Relaxed crystal structures

Cs2CoVCl6 (Pmma), relaxed in r2SCAN+U+rVV10:
{"group": "Pmma", "cell": {"a": 5.973, "b": 7.17, "c": 12.417}, "sites": [["Co", "2a", 0, 0, 0], ["V", "2d", 0, 0.5, 0.5], ["Cs", "2e", 0.25, 0, 0.6672], ["Cs", "2f", 0.25, 0.5, 0.166], ["Cl", "2e", 0.25, 0, 0.157], ["Cl", "4k", 0.25, 0.2357, 0.9214], ["Cl", "2f", 0.25, 0.5, 0.6602], ["Cl", "4k", 0.25, 0.26, 0.4199]]}

Cs2CoMoCl6 (P2/c), relaxed in r2SCAN+U+rVV10:
{"group": "P2/c", "cell": {"a": 7.338, "b": 12.347, "c": 6.177, "beta": 93.09}, "sites": [["Co", "2a", 0, 0, 0], ["Mo", "2b", 0.5, 0.5, 0], ["Cs", "2e", 0, 0.6662, 0.25], ["Cs", "2f", 0.5, 0.1635, 0.25], ["Cl", "2e", 0, 0.1531, 0.25], ["Cl", "4g", 0.2303, 0.9225, 0.2638], ["Cl", "2f", 0.5, 0.6635, 0.25], ["Cl", "4g", 0.2376, 0.4109, 0.2947]]}

CoV2Cl6 (Pnn2), relaxed in r2SCAN+U+rVV10:
{"group": "Pnn2", "cell": {"a": 6.051, "b": 5.944, "c": 10.511}, "sites": [["V", "2a", 0, 0, 0.998], ["V", "2b", 0, 0.5, 0.0123], ["Co", "2a", 0, 0, 0.3388], ["Cl", "4c", 0.3294, 0.2605, 1.0035], ["Cl", "4c", 0.8384, 0.2332, 0.1686], ["Cl", "4c", 0.834, 0.2625, 0.8416]]}

Cs2CoVCl6 (P-3m1), relaxed in r2SCAN+U+rVV10:
{"group": "P-3m1", "cell": {"a": 7.173, "c": 5.927}, "sites": [["Co", "1a", 0, 0, 0], ["V", "1b", 0, 0, 0.5], ["Cs", "2d", "1/3", "2/3", 0.7493], ["Cl", "6i", 0.1587, 0.3174, 0.248]]}

Co2OCl2 (Fddd), relaxed in r2SCAN+U+rVV10:
{"group": "Fddd", "origin": 2, "cell": {"a": 6.031, "b": 10.721, "c": 9.928}, "sites": [["Co", "16c", 0, 0, 0], ["O", "8a", 0.125, 0.125, 0.125], ["Cl", "16g", 0.125, 0.125, 0.8059]]}

CsCoWCl6 (P-6m2), relaxed in r2SCAN+U+rVV10:
{"group": "P-6m2", "cell": {"a": 7.159, "c": 12.087}, "sites": [["W", "2g", 0, 0, 0.1247], ["Co", "2g", 0, 0, 0.3821], ["Cs", "2h", "1/3", "2/3", 0.2738], ["Cl", "3j", 0.16, 0.84, 0], ["Cl", "3k", 0.1563, 0.8437, 0.5], ["Cl", "6n", 0.8444, 0.1556, 0.2485]]}

Cs3Co2W2Cl13 (Cm), relaxed in r2SCAN+U+rVV10:
{"group": "Cm", "cell": {"a": 6.875, "b": 23.555, "c": 8.088, "beta": 124.23}, "sites": [["W", "4b", 0, 0.0653, 0], ["Co", "4b", 0.2809, 0.2297, 0.1395], ["Cs", "2a", 0.7204, 0, 0.3718], ["Cs", "4b", 0.3027, 0.1423, 0.6288], ["Cl", "2a", 0.1762, 0, 0.3043], ["Cl", "2a", 0.2072, 0, 0.8954], ["Cl", "2a", 0.6561, 0, 0.8176], ["Cl", "4b", 0.8444, 0.1158, 0.6928], ["Cl", "4b", 0.341, 0.1284, 0.1836], ["Cl", "4b", 0.8035, 0.1166, 0.1228], ["Cl", "4b", 0.8659, 0.2427, 0.911], ["Cl", "4b", 0.2407, 0.2649, 0.3847]]}

Cs3Zn2W2Cl13 (Cm), relaxed in r2SCAN+U+rVV10:
{"group": "Cm", "cell": {"a": 7.193, "b": 23.453, "c": 7.615, "beta": 121.23}, "sites": [["W", "4b", 0, 0.065, 0], ["Zn", "4b", 0.3088, 0.2283, 0.1694], ["Cs", "2a", 0.6908, 0, 0.3478], ["Cs", "4b", 0.3226, 0.1343, 0.6544], ["Cl", "2a", 0.1747, 0, 0.3159], ["Cl", "2a", 0.1807, 0, 0.8631], ["Cl", "2a", 0.6771, 0, 0.8406], ["Cl", "4b", 0.8392, 0.1174, 0.6857], ["Cl", "4b", 0.3293, 0.1248, 0.1638], ["Cl", "4b", 0.833, 0.1184, 0.1505], ["Cl", "4b", 0.9442, 0.2479, 0.9686], ["Cl", "4b", 0.4479, 0.2543, 0.4854]]}

Co2WCl7 (P2/c), relaxed in r2SCAN+U+rVV10:
{"group": "P2/c", "cell": {"a": 11.796, "b": 6.985, "c": 6.357, "beta": 88.56}, "sites": [["Co", "2e", 0, 0.1255, 0.25], ["Co", "2e", 0, 0.6246, 0.25], ["W", "2d", 0.5, 0, 0], ["Cl", "4g", 0.1115, 0.1254, 0.5777], ["Cl", "4g", 0.1124, 0.6245, 0.5768], ["Cl", "4g", 0.3618, 0.1388, 0.2565], ["Cl", "2f", 0.5, 0.7274, 0.25]]}

CsCoWCl6 (Pmma), relaxed in r2SCAN+U+rVV10:
{"group": "Pmma", "cell": {"a": 6.081, "b": 7.013, "c": 12.4}, "sites": [["Co", "2a", 0, 0, 0], ["W", "2d", 0, 0.5, 0.5], ["Cs", "2f", 0.25, 0.5, 0.1507], ["Cl", "2e", 0.25, 0, 0.1538], ["Cl", "4k", 0.25, 0.2386, 0.9199], ["Cl", "2f", 0.25, 0.5, 0.6566], ["Cl", "4k", 0.25, 0.261, 0.4209]]}
